Relaxed surfaces of CsHf5Sc17Se24S12 (P2/m)

Miller indices refer to the conventional cell with roughly a = 6.5 Å, b = 11.4 Å, c = 20.9 Å, beta = 90.2°. A slab's termination, or an adsorbate's site, needn't be the most stable one. Unless it was free, the lattice is the bulk crystal's, which may come from another functional.

A (13-1) slab (4 Cs, 20 Hf, 48 S, 68 Sc and 96 Se atoms), relaxed in r2SCAN+rVV10 with the first 83 atoms held:
236
Lattice="21.9124 0 0 5.7956 21.8128 0 0 0 29.2924" pbc="T T F"
S 7.346 3.769 12.317
S 10.238 14.671 12.315
S 8.327 7.4 12.436
S 11.208 18.309 12.429
Sc 17.318 1.175 12.924
Hf 18.197 4.805 12.948
Sc 22.176 19.357 12.949
Sc 19.25 8.421 12.964
Sc 3.864 8.648 13.048
Sc 20.245 12.081 12.958
Sc 4.83 12.29 13.037
Hf 21.191 15.725 12.957
Sc 1.932 1.353 13.088
Hf 2.898 5.001 13.068
Sc 5.796 15.907 13.068
Sc 6.761 19.524 13.098
Sc 8.458 1.58 13.171
Hf 9.511 5.196 13.187
Sc 10.39 8.826 13.211
Sc 11.327 12.457 13.186
Hf 12.312 16.089 13.179
Sc 13.259 19.733 13.178
S 19.381 2.601 13.699
S 22.295 13.505 13.707
S 20.362 6.232 13.818
S 23.265 17.142 13.821
Se 4.073 2.759 13.882
Se 5.023 6.364 13.898
S 21.313 9.764 13.877
Se 6.004 9.999 13.933
Se 6.968 13.644 13.895
Se 7.95 17.285 13.908
S 24.227 20.676 13.87
Se 8.9 20.907 13.908
Se 10.523 2.961 14.039
Se 11.538 6.565 14.021
Se 12.455 10.231 14.041
Se 13.392 13.872 14.04
Se 14.383 17.448 14.006
Se 15.324 21.141 14.044
Sc 25.279 18.489 14.641
Sc 22.326 7.6 14.652
Sc 7.314 7.703 14.714
Sc 10.156 18.628 14.725
Cs 17.718 18.558 14.683
Se 16.248 1.431 15.326
Se 17.185 5.072 15.325
Se 18.102 8.739 15.345
Se 19.117 12.342 15.327
Se 20.112 15.975 15.322
Se 1.723 5.305 15.433
Se 21.052 19.669 15.36
Se 0.759 1.659 15.471
S 8.327 5.539 15.49
Se 2.704 8.939 15.468
S 9.278 9.071 15.548
Se 3.655 12.544 15.484
Se 4.623 16.209 15.458
S 11.208 16.44 15.496
Se 5.573 19.831 15.459
S 12.17 19.974 15.546
S 7.345 1.799 15.659
S 10.259 12.702 15.667
Sc 18.313 2.847 16.18
Sc 19.25 6.477 16.155
Hf 20.128 10.107 16.179
Sc 21.182 13.723 16.195
Sc 22.176 17.383 16.188
Hf 23.123 21.027 16.187
Sc 2.898 3.013 16.329
Sc 3.864 6.655 16.319
Hf 4.83 10.303 16.298
Sc 5.796 13.951 16.278
Sc 6.761 17.592 16.268
Sc 7.727 21.209 16.298
Sc 9.395 3.222 16.409
Sc 10.39 6.882 16.402
Hf 11.443 10.499 16.418
Sc 12.322 14.129 16.442
Sc 13.259 17.759 16.417
Hf 14.244 21.392 16.41
S 21.313 7.903 16.93
S 24.227 18.807 16.938
Se 3.848 8.721 7.847
Se 22.259 19.496 7.786
Se 19.909 16.205 8.338
Se 15.809 1.424 8.386
Se 16.65 5.284 8.515
Se 23.215 5.586 8.505
Sc 6.287 8.037 8.622
Se 18.567 12.493 8.567
Se 25.731 16.515 8.602
Sc 9.55 18.889 8.608
Se 26.884 20.082 8.56
Sc 24.576 18.822 8.651
Se 17.269 9.031 8.767
Se 21.656 1.992 8.945
S 7.39 5.88 8.898
S 8.337 9.363 8.923
S 10.428 16.766 8.905
S 11.433 20.238 8.881
Se 24.629 12.72 8.953
S 6.281 2.082 9.236
S 9.189 13.033 9.234
Sc 17.251 3.18 9.708
Sc 20.196 14.061 9.738
Sc 21.499 17.497 9.701
Sc 1.764 3.502 9.825
Sc 18.236 6.892 9.781
Sc 2.969 6.955 9.76
Sc 3.95 10.597 9.811
Hf 22.463 21.372 9.759
Hf 19.069 10.352 9.901
Sc 4.552 14.27 9.892
Sc 5.673 17.832 9.896
Sc 8.184 3.624 10.02
Hf 6.509 21.709 9.962
Sc 9.194 7.215 10.112
Hf 10.039 10.857 10.128
Sc 11.136 14.431 10.053
Hf 7.311 0.001 10.16
Sc 12.277 18.092 10.175
Se 7.863 19.356 10.445
Se 2.984 1.097 10.513
Se 12.295 12.129 10.55
Se 6.876 15.602 10.529
S 18.54 0.928 10.6
Se 9.457 1.322 10.562
Se 4.074 4.688 10.644
S 20.268 8.26 10.575
Se 11.337 8.645 10.623
S 21.325 11.809 10.627
Se 5.977 12.064 10.556
S 19.373 4.491 10.651
Se 10.386 4.941 10.652
S 22.395 15.324 10.681
Se 13.328 15.795 10.678
Se 14.34 19.559 10.676
S 23.555 19.099 10.785
Se 5.195 8.31 10.877
Cs 13.92 6.056 10.999
Cs 15.818 13.173 11.097
Sc 20.394 2.426 11.412
Sc 23.297 13.092 11.363
Sc 5.234 2.479 11.492
Sc 8.093 13.421 11.501
Se 20.178 17.936 11.912
Se 21.076 21.563 11.873
Se 16.148 3.409 12.095
Se 23.656 7.226 12.142
Se 24.637 10.841 12.12
Se 19.101 14.395 12.113
Se 21.618 0.014 12.244
Se 22.669 3.668 12.247
Se 17.129 7.027 12.157
Se 18.068 10.719 12.207
Se 26.558 18.177 12.197
S 6.304 0.248 12.318
S 9.16 11.155 12.331
Se 25.526 14.527 12.264
S 19.433 0.618 16.947
Se 4.088 0.785 17.041
S 20.445 4.15 16.96
S 22.328 11.527 16.961
Se 6.96 11.638 17.038
S 23.33 15.078 16.979
Se 8.002 15.295 17.015
Se 8.951 18.957 17.045
Se 11.568 4.574 17.132
Se 6.003 8.057 17.147
Se 10.549 0.936 17.192
Se 4.994 4.45 17.173
Se 12.509 8.265 17.151
Se 13.489 11.858 17.204
Se 14.458 15.488 17.186
Se 15.354 19.194 17.224
Sc 21.531 1.827 17.93
Sc 24.414 12.907 17.925
Sc 6.295 2.162 18.038
Sc 9.266 12.996 18.009
Se 2.531 6.989 18.434
Se 22.088 21.231 18.545
Se 18.263 6.67 18.637
Se 19.214 10.364 18.613
Se 3.633 10.583 18.643
S 10.207 10.802 18.604
S 11.156 14.399 18.647
Se 21.126 17.638 18.555
S 13.054 21.753 18.603
Cs 13.777 2.121 18.701
Se 17.328 3.155 18.692
Se 1.713 3.284 18.724
S 8.267 3.521 18.654
S 9.314 7.052 18.701
Se 20.183 14.001 18.69
Se 4.707 14.2 18.732
Se 5.705 17.808 18.682
S 12.166 17.961 18.696
Se 6.591 21.451 18.678
Hf 19.54 4.439 19.169
Hf 22.389 15.464 19.221
Sc 18.501 0.691 19.321
Sc 20.362 8.109 19.261
Sc 21.409 11.742 19.255
Hf 10.526 4.988 19.443
Hf 7.017 15.661 19.366
Sc 23.452 18.938 19.397
Sc 3.074 0.948 19.493
Sc 3.756 4.688 19.516
Sc 11.358 8.468 19.534
Sc 5.955 11.858 19.483
Hf 13.377 15.914 19.485
Sc 7.958 19.132 19.521
Sc 9.393 1.247 19.59
Sc 4.752 8.356 19.585
Sc 12.339 12.158 19.609
Sc 14.153 19.392 19.593
S 20.424 2.308 20.087
S 23.304 13.187 20.069
Se 7.901 13.356 20.311
Se 4.985 2.592 20.353
S 21.251 5.952 20.377
S 22.212 9.419 20.39
S 24.943 20.516 20.445
S 23.951 16.762 20.452
Se 12.31 6.299 20.556
Se 8.706 16.942 20.631
Sc 23.286 7.275 20.692
Se 15.1 17.267 20.652
Se 10.915 2.887 20.842
Se 6.43 9.719 20.77
Se 9.486 20.714 20.756
Se 12.612 10.087 21.009
Se 13.52 13.91 21.04
Se 15.51 21.015 20.989
Se 3.826 6.59 21.458

A (102) slab (2 Cs, 10 Hf, 24 S, 34 Sc and 48 Se atoms), relaxed in r2SCAN+rVV10 with the first 35 atoms held:
118
Lattice="11.35 0 0 0 24.6319 0 0 0 27.2631" pbc="T T F"
Sc 1.897 11.968 11.559
Sc 9.453 11.968 11.559
Se 0 10.083 11.704
Se 3.784 10.129 11.659
Se 7.566 10.129 11.659
Se 1.89 2.47 13.27
Se 9.46 2.47 13.27
Se 5.675 2.552 13.302
Hf 0 0.671 13.399
Sc 3.807 0.659 13.422
Sc 7.543 0.659 13.422
S 1.796 23.442 13.549
S 9.554 23.442 13.549
S 5.675 23.486 13.514
Se 5.675 19.668 13.745
Sc 0 21.644 13.714
Se 1.884 19.672 13.759
Se 9.466 19.672 13.759
Cs 0 5.453 13.855
Sc 0 17.769 13.855
Sc 3.76 17.769 13.855
Sc 7.59 17.769 13.855
Sc 0 13.894 13.996
Se 1.884 15.866 13.951
Se 5.675 15.87 13.965
Se 9.466 15.866 13.951
S 1.796 12.096 14.16
S 5.675 12.052 14.196
S 9.554 12.096 14.16
Hf 0 10.235 14.311
Sc 3.807 10.247 14.288
Sc 7.543 10.247 14.288
Se 1.89 8.436 14.44
Se 5.675 8.354 14.408
Se 9.46 8.436 14.44
Se 1.86 23.032 7.823
Se 9.49 23.032 7.823
Se 5.675 23.104 8.24
Se 1.869 19.316 8.327
Se 9.481 19.316 8.327
S 1.736 15.496 8.385
S 9.614 15.496 8.385
Se 5.675 19.436 8.431
Sc 0 21.22 8.398
Sc 0 0.044 8.507
Cs 0 8.912 8.495
Sc 3.818 21.326 8.471
Sc 7.532 21.326 8.471
Sc 0 17.314 8.618
Se 0 2.641 8.721
Se 1.871 12.004 8.8
Se 9.479 12.004 8.8
S 5.675 15.505 8.794
Se 5.675 11.986 8.871
Hf 0 13.834 9.041
Sc 3.792 13.859 8.984
Sc 7.558 13.859 8.984
Se 3.706 3.873 9.995
Se 7.644 3.873 9.995
Sc 1.973 2.134 10.636
Sc 9.377 2.134 10.636
S 3.902 0.491 10.775
S 7.448 0.491 10.775
Hf 5.675 2.461 10.789
S 0 0.25 10.914
Se 0 21.356 10.979
Sc 5.675 23.388 10.997
Sc 1.877 19.476 11.095
Hf 5.675 19.483 11.085
Sc 9.473 19.476 11.095
Se 3.772 21.378 11.061
Se 7.578 21.378 11.061
Se 0 17.552 11.154
Se 3.808 17.585 11.16
Se 7.542 17.585 11.16
Sc 5.675 15.634 11.271
S 0 13.821 11.442
S 3.859 13.822 11.455
S 7.491 13.822 11.455
Hf 5.675 11.887 11.576
Se 3.798 0.825 16.018
Se 7.552 0.825 16.018
Se 0 0.861 15.992
S 0 21.743 16.159
S 3.884 21.788 16.236
S 7.467 21.788 16.236
Sc 1.895 23.638 16.209
Sc 9.455 23.638 16.209
Hf 5.675 23.671 16.379
Sc 1.829 15.974 16.543
Hf 5.675 15.984 16.508
Sc 9.521 15.974 16.543
Se 0 17.835 16.543
Se 3.816 17.906 16.542
Se 7.534 17.906 16.542
Sc 5.675 19.988 16.536
Sc 5.675 12.305 16.658
Se 0 14.135 16.661
S 0 10.463 16.788
S 3.902 10.615 16.84
S 7.448 10.615 16.84
Hf 5.675 8.637 16.977
Sc 1.789 8.638 17.06
Sc 9.561 8.638 17.06
Se 3.866 14.322 17.22
Se 7.484 14.322 17.22
Se 0 6.915 17.48
Se 3.799 7.317 17.97
Se 7.551 7.317 17.97
Hf 0 21.543 18.629
Sc 3.651 21.738 18.776
Sc 7.699 21.738 18.776
Se 1.782 23.6 18.794
Se 9.569 23.6 18.794
S 5.675 20.125 18.914
Se 5.675 23.659 18.899
S 1.863 20.136 19.208
S 9.487 20.136 19.208
